Relaxed point defects in TaBO4 (I41/amd)

Each is one defect in a periodic cell, named by the atoms that it adds and removes. Nearby atoms may have rearranged, and its site needn't be the most stable one. Unless it was free, the lattice is the bulk crystal's, which may come from another functional.

N in place of one O atom (B16NO63Ta16, charge -1), relaxed in r2SCAN:
96
Lattice="6.2231 -6.2231 5.4815 6.2231 6.2231 5.4815 -6.2231 -6.2231 5.4815" pbc="T T T"
O -1.122 -1.575 2.48
O 1.122 -1.575 2.48
B 0 -1.564 3.418
Ta 3.109 1.555 3.429
O 3.111 -2.666 3.837
O 3.113 -0.442 3.837
O 0 -2.672 4.388
O 0 -0.444 4.378
Ta 0.002 -4.672 4.794
B 3.113 -1.554 4.793
O -1.99 -4.673 5.212
O 1.992 -4.673 5.212
O -4.204 -4.641 5.201
O 4.204 -4.641 5.201
O 1.999 1.554 5.215
O 4.22 1.553 5.208
O 2 -1.555 5.749
O 4.221 -1.552 5.755
B -3.109 -4.664 6.166
B 3.109 -4.664 6.166
Ta 0.001 -1.559 6.159
Ta 6.223 -1.558 6.159
B 3.112 1.554 6.169
Ta 6.223 4.751 6.16
O 0.001 -5.783 6.583
N 6.224 -5.796 6.555
O 0 -3.56 6.576
O 6.224 -3.524 6.594
O 6.224 0.438 6.583
O 6.224 2.661 6.583
O -3.117 -5.778 7.125
O 3.117 -5.778 7.126
O -3.107 -3.553 7.126
O 3.107 -3.553 7.127
O 3.114 0.44 7.125
O 3.107 2.665 7.126
Ta -3.122 -7.78 7.534
Ta 3.123 -7.78 7.533
B 0 -4.669 7.543
B 6.224 -4.686 7.521
Ta 3.114 -1.555 7.536
B 6.224 1.564 7.53
O -1.116 -1.576 7.932
O 1.116 -1.576 7.932
O -1.114 -7.781 7.952
O 1.115 -7.781 7.952
O 5.11 -1.551 7.954
O 7.338 -1.551 7.954
O -1.115 -4.667 8.496
O 1.115 -4.667 8.495
O 5.107 -4.645 8.514
O 7.34 -4.645 8.514
O 5.109 1.554 8.499
O 7.338 1.554 8.499
B 0 -7.781 8.917
Ta 3.116 -4.668 8.91
B 0 -1.576 8.894
B 6.224 -1.555 8.909
Ta 3.105 1.559 8.908
Ta 9.343 1.559 8.908
O 3.114 -8.889 9.318
O 3.111 -6.665 9.319
O 3.119 -2.669 9.318
O 9.329 -2.669 9.318
O 3.11 -0.444 9.319
O 9.339 -0.444 9.319
O 0 -2.679 9.848
O 0 -0.453 9.807
O 0 -8.886 9.875
O 0 -6.659 9.866
O 6.224 -2.664 9.874
O 6.224 -0.444 9.87
Ta 0 -10.924 10.317
B 3.111 -7.777 10.275
Ta 6.225 -4.666 10.279
Ta 0.001 -4.646 10.292
B 3.115 -1.558 10.28
B 9.334 -1.558 10.28
O 2.005 -4.671 10.69
O 4.226 -4.67 10.698
O 2.003 -7.775 11.237
O 4.224 -7.778 11.231
O 2.015 -1.57 11.233
O 4.231 -1.553 11.237
O 8.216 -1.553 11.236
O 10.433 -1.571 11.233
B 3.112 -4.67 11.651
Ta 6.224 -1.558 11.659
O 6.224 -5.787 12.062
O 6.224 -3.559 12.065
O 3.109 -5.783 12.607
O 3.117 -3.558 12.608
Ta 3.109 -7.779 13.018
B 6.224 -4.674 13.033
O 5.104 -4.677 13.975
O 7.343 -4.677 13.975

N in place of one O atom (B16NO63Ta16, charge +1, atomic moments summing to 1.5 μB), loosely relaxed in r2SCAN:
96
Lattice="6.2231 -6.2231 5.4815 6.2231 6.2231 5.4815 -6.2231 -6.2231 5.4815" pbc="T T T"
O -1.109 -1.553 2.461
O 1.109 -1.554 2.462
B 0 -1.545 3.432
Ta 3.125 1.559 3.432
O 3.118 -2.674 3.838
O 3.108 -0.445 3.836
O -0.001 -2.661 4.378
O -0.001 -0.427 4.377
Ta 0 -4.662 4.802
B 3.112 -1.557 4.796
O -4.258 -4.701 5.222
O -2.013 -4.667 5.207
O 2.013 -4.667 5.207
O 4.258 -4.701 5.223
O 2.007 1.557 5.215
O 4.233 1.552 5.207
O 1.999 -1.554 5.754
O 4.229 -1.561 5.752
Ta 6.223 4.564 6.139
B -3.12 -4.671 6.173
B 3.119 -4.671 6.174
Ta 0.001 -1.553 6.164
Ta 6.222 -1.553 6.169
B 3.119 1.554 6.168
O 0 -5.772 6.572
O 6.223 -3.585 6.556
O 0 -3.548 6.577
O 6.224 0.426 6.581
O 6.224 2.637 6.583
N 6.224 -5.868 6.782
O -3.131 -5.78 7.133
O 3.13 -5.78 7.133
O -3.114 -3.556 7.123
O 3.113 -3.555 7.123
O 3.121 0.443 7.127
O 3.128 2.669 7.126
Ta -3.098 -7.781 7.537
Ta 3.098 -7.781 7.536
B 0 -4.662 7.531
Ta 3.113 -1.559 7.535
B 6.223 1.527 7.548
B 6.223 -4.58 7.604
O -1.111 -7.77 7.944
O 1.111 -7.77 7.944
O 5.114 -1.568 7.946
O 7.332 -1.568 7.946
O -1.111 -1.539 7.947
O 1.112 -1.538 7.948
O -1.112 -4.674 8.49
O 1.112 -4.674 8.49
O 5.105 -4.592 8.523
O 7.342 -4.592 8.523
O 5.112 1.547 8.501
O 7.334 1.547 8.501
B 0 -7.77 8.895
Ta 3.099 -4.664 8.912
B 6.223 -1.554 8.909
B 0 -1.546 8.899
Ta 3.123 1.547 8.905
Ta 9.324 1.547 8.907
O 3.105 -8.897 9.32
O 3.116 -6.668 9.318
O 3.101 -2.667 9.32
O 9.345 -2.667 9.319
O 3.112 -0.444 9.317
O 9.335 -0.443 9.316
O 0 -8.89 9.847
O 0 -2.68 9.841
O 0 -6.672 9.863
O 6.222 -2.656 9.878
O 0 -0.427 9.879
O 6.223 -0.436 9.862
Ta -0.001 -10.857 10.207
B 3.111 -7.78 10.278
Ta -0.001 -4.69 10.265
Ta 6.224 -4.649 10.299
B 3.11 -1.554 10.276
B 9.336 -1.555 10.275
O 1.99 -4.671 10.688
O 4.216 -4.666 10.696
O 1.994 -7.785 11.234
O 4.224 -7.777 11.236
O 1.993 -1.553 11.235
O 4.22 -1.553 11.237
O 8.226 -1.553 11.236
O 10.453 -1.553 11.235
B 3.104 -4.669 11.649
Ta 6.224 -1.541 11.639
O 6.223 -5.773 12.059
O 6.223 -3.545 12.059
O 3.102 -5.78 12.608
O 3.094 -3.555 12.607
Ta 3.11 -7.783 13.017
B 6.223 -4.659 13
O 5.108 -4.653 13.957
O 7.339 -4.654 13.958

N in place of one O atom (B16NO63Ta16, charge +3), loosely relaxed in r2SCAN:
96
Lattice="6.2231 -6.2231 5.4815 6.2231 6.2231 5.4815 -6.2231 -6.2231 5.4815" pbc="T T T"
O -1.103 -1.55 2.466
O 1.102 -1.547 2.466
B -0.001 -1.538 3.433
Ta 3.136 1.556 3.428
O 3.127 -2.666 3.834
O 3.107 -0.438 3.833
O 0 -2.662 4.371
O -0.001 -0.422 4.373
Ta 0 -4.673 4.823
B 3.115 -1.55 4.794
O -2.021 -4.665 5.211
O 2.022 -4.665 5.211
O -4.269 -4.63 5.223
O 4.269 -4.629 5.223
O 2.005 1.548 5.207
O 4.242 1.549 5.218
O 2.005 -1.55 5.758
O 4.241 -1.547 5.753
N 6.215 -5.973 5.946
Ta 0 -1.554 6.115
B -3.126 -4.653 6.177
B 3.125 -4.654 6.177
Ta 6.223 -1.491 6.194
B 3.114 1.548 6.174
Ta 6.223 4.377 6.251
O 0.001 -5.775 6.569
O 0.001 -3.55 6.573
O 6.224 -3.502 6.6
O 6.223 0.4 6.604
O 6.223 2.551 6.641
O -3.15 -5.773 7.123
O 3.15 -5.774 7.123
O -3.109 -3.547 7.131
O 3.109 -3.547 7.131
O 3.106 0.435 7.135
O 3.127 2.659 7.137
Ta -3.1 -7.778 7.534
Ta 3.1 -7.778 7.533
B 0 -4.677 7.522
Ta 3.132 -1.559 7.542
B 6.223 1.453 7.602
B 6.223 -4.219 7.765
O -1.111 -7.728 7.93
O 1.111 -7.728 7.93
O -1.104 -1.631 7.966
O 1.103 -1.63 7.966
O 5.112 -1.55 7.965
O 7.335 -1.55 7.966
O -1.111 -4.667 8.487
O 1.11 -4.668 8.487
O 5.119 -4.6 8.474
O 7.328 -4.601 8.474
O 5.111 1.502 8.523
O 7.335 1.501 8.524
B 0 -2.011 8.672
B 0 -7.667 8.849
Ta 3.088 -4.667 8.908
B 6.223 -1.544 8.931
Ta 3.125 1.548 8.914
Ta 9.321 1.548 8.914
O 3.096 -8.889 9.316
O 3.116 -6.662 9.315
O 3.112 -2.677 9.323
O 9.335 -2.677 9.323
O 3.06 -0.45 9.33
O 9.388 -0.45 9.33
O -0.001 -8.754 9.832
O -0.001 -6.611 9.845
O 0 -2.722 9.844
O 6.223 -2.673 9.871
O 6.223 -0.446 9.884
Ta 0.001 -10.586 10.157
B 3.108 -7.774 10.276
Ta -0.001 -4.729 10.26
Ta 6.223 -4.668 10.325
B 3.093 -1.572 10.281
B 9.353 -1.572 10.281
O 0 -0.267 10.261
O 1.981 -4.674 10.7
O 4.218 -4.675 10.689
O 1.982 -7.77 11.235
O 4.218 -7.774 11.24
O 1.96 -1.601 11.243
O 4.206 -1.556 11.237
O 8.241 -1.556 11.237
O 10.486 -1.602 11.243
Ta 6.224 -1.552 11.631
B 3.109 -4.675 11.655
O 6.223 -5.801 12.07
O 6.223 -3.559 12.064
O 3.117 -5.789 12.616
O 3.096 -3.564 12.619
Ta 3.091 -7.783 13.024
B 6.223 -4.679 12.999
O 5.116 -4.658 13.965
O 7.331 -4.657 13.965

N in place of one O atom (B16NO63Ta16, atomic moments summing to 0.7 μB), loosely relaxed in r2SCAN:
96
Lattice="6.2231 -6.2231 5.4815 6.2231 6.2231 5.4815 -6.2231 -6.2231 5.4815" pbc="T T T"
O -1.115 -1.572 2.464
O 1.115 -1.572 2.464
B 0 -1.557 3.417
Ta 3.114 1.558 3.428
O 3.12 -2.673 3.841
O 3.11 -0.444 3.836
O 0 -2.668 4.382
O -0.001 -0.439 4.373
Ta 0.002 -4.666 4.798
B 3.113 -1.555 4.796
O -4.235 -4.677 5.221
O -2.004 -4.669 5.208
O 2.005 -4.669 5.207
O 4.234 -4.678 5.221
O 2.002 1.555 5.212
O 4.226 1.553 5.208
O 2 -1.556 5.75
O 4.224 -1.552 5.755
Ta 6.222 4.63 6.146
B -3.113 -4.668 6.17
B 3.112 -4.669 6.171
Ta 0.001 -1.556 6.159
Ta 6.223 -1.552 6.167
B 3.114 1.554 6.168
O 0 -5.779 6.576
N 6.222 -5.778 6.592
O 0 -3.556 6.574
O 6.223 -3.518 6.584
O 6.223 0.435 6.582
O 6.223 2.649 6.582
O -3.12 -5.779 7.128
O 3.119 -5.78 7.129
O -3.11 -3.554 7.125
O 3.109 -3.555 7.124
O 3.115 0.443 7.127
O 3.118 2.667 7.126
Ta -3.114 -7.781 7.539
Ta 3.114 -7.78 7.537
B 0 -4.668 7.535
Ta 3.111 -1.558 7.535
B 6.223 1.544 7.539
B 6.223 -4.621 7.558
O -1.113 -7.777 7.946
O 1.113 -7.777 7.947
O -1.113 -1.564 7.938
O 1.113 -1.564 7.939
O 5.108 -1.549 7.954
O 7.338 -1.549 7.955
O -1.114 -4.671 8.491
O 1.114 -4.671 8.491
O 5.105 -4.625 8.51
O 7.342 -4.625 8.51
O 5.11 1.551 8.498
O 7.337 1.55 8.498
B 0 -7.775 8.905
Ta 3.11 -4.665 8.909
B 0 -1.563 8.896
B 6.223 -1.551 8.909
Ta 3.109 1.553 8.908
Ta 9.337 1.552 8.909
O 3.104 -8.895 9.322
O 3.115 -6.668 9.318
O 3.107 -2.667 9.321
O 9.34 -2.667 9.321
O 3.108 -0.442 9.319
O 9.339 -0.442 9.318
O 0 -2.688 9.847
O -0.001 -0.458 9.848
O 0 -8.882 9.862
O 0 -6.661 9.861
O 6.223 -2.661 9.874
O 6.223 -0.439 9.869
Ta -0.001 -10.883 10.265
B 3.111 -7.779 10.278
Ta -0.001 -4.68 10.271
Ta 6.224 -4.663 10.284
B 3.11 -1.554 10.277
B 9.336 -1.554 10.276
O 1.997 -4.671 10.69
O 4.222 -4.668 10.695
O 1.999 -7.774 11.237
O 4.224 -7.779 11.233
O 1.996 -1.553 11.233
O 4.222 -1.553 11.237
O 8.225 -1.554 11.237
O 10.45 -1.554 11.233
Ta 6.224 -1.553 11.649
B 3.109 -4.669 11.65
O 6.223 -5.783 12.056
O 6.223 -3.555 12.06
O 3.108 -5.78 12.608
O 3.105 -3.557 12.609
Ta 3.112 -7.78 13.017
B 6.223 -4.671 13.015
O 5.106 -4.672 13.968
O 7.339 -4.672 13.968

N in place of one O atom (B16NO63Ta16, charge +2, atomic moments summing to 0.7 μB), loosely relaxed in r2SCAN:
96
Lattice="6.2231 -6.2231 5.4815 6.2231 6.2231 5.4815 -6.2231 -6.2231 5.4815" pbc="T T T"
O -1.108 -1.566 2.467
O 1.108 -1.566 2.467
B 0 -1.549 3.421
Ta 3.136 1.555 3.421
O 3.114 -2.659 3.83
O 3.104 -0.435 3.831
O 0 -2.664 4.376
O 0 -0.425 4.367
Ta 0 -4.674 4.808
B 3.111 -1.549 4.791
O -2.006 -4.668 5.21
O 2.006 -4.668 5.21
O -4.239 -4.602 5.205
O 4.239 -4.601 5.205
O 2.002 1.547 5.204
O 4.236 1.55 5.214
O 2.001 -1.547 5.756
O 4.236 -1.545 5.751
N 6.224 -5.965 6.117
Ta 0 -1.555 6.113
B -3.122 -4.649 6.165
B 3.122 -4.649 6.164
Ta 6.223 -1.497 6.174
B 3.11 1.549 6.173
Ta 6.223 4.444 6.219
O 0 -5.777 6.571
O 0.001 -3.548 6.574
O 6.223 -3.496 6.606
O 6.223 0.406 6.598
O 6.223 2.57 6.615
O -3.149 -5.771 7.117
O 3.149 -5.771 7.117
O -3.103 -3.544 7.129
O 3.102 -3.545 7.128
O 3.104 0.435 7.131
O 3.112 2.658 7.134
Ta -3.109 -7.779 7.529
Ta 3.108 -7.778 7.529
B 0 -4.677 7.52
Ta 3.136 -1.554 7.54
B 6.223 1.483 7.583
B 6.223 -4.243 7.753
O -1.113 -7.744 7.936
O 1.112 -7.744 7.937
O -1.105 -1.617 7.963
O 1.105 -1.617 7.963
O 5.114 -1.549 7.959
O 7.333 -1.549 7.96
O -1.11 -4.667 8.487
O 1.11 -4.667 8.487
O 5.118 -4.604 8.477
O 7.328 -4.604 8.477
O 5.11 1.515 8.512
O 7.336 1.515 8.512
B 0 -1.976 8.682
B 0 -7.709 8.866
Ta 3.088 -4.668 8.902
B 6.223 -1.545 8.927
Ta 3.115 1.555 8.917
Ta 9.331 1.555 8.917
O 3.109 -8.882 9.312
O 3.119 -6.658 9.314
O 3.121 -2.678 9.315
O 9.326 -2.678 9.316
O 3.073 -0.451 9.327
O 9.374 -0.451 9.327
O -0.001 -8.793 9.843
O -0.001 -6.625 9.845
O 0 -2.708 9.84
O 6.223 -2.675 9.87
O 6.223 -0.447 9.88
Ta 0 -10.67 10.21
B 3.112 -7.772 10.273
Ta 0 -4.726 10.27
Ta 6.223 -4.67 10.325
B 3.101 -1.573 10.28
B 9.346 -1.573 10.28
O -0.001 -0.252 10.304
O 1.987 -4.674 10.696
O 4.221 -4.676 10.686
O 1.987 -7.768 11.232
O 4.222 -7.77 11.239
O 1.985 -1.621 11.239
O 4.217 -1.554 11.235
O 8.23 -1.555 11.235
O 10.462 -1.622 11.24
Ta 6.223 -1.552 11.642
B 3.113 -4.674 11.654
O 6.223 -5.802 12.069
O 6.224 -3.564 12.066
O 3.118 -5.788 12.613
O 3.11 -3.565 12.616
Ta 3.087 -7.778 13.022
B 6.223 -4.681 13.016
O 5.116 -4.671 13.973
O 7.33 -4.671 13.973
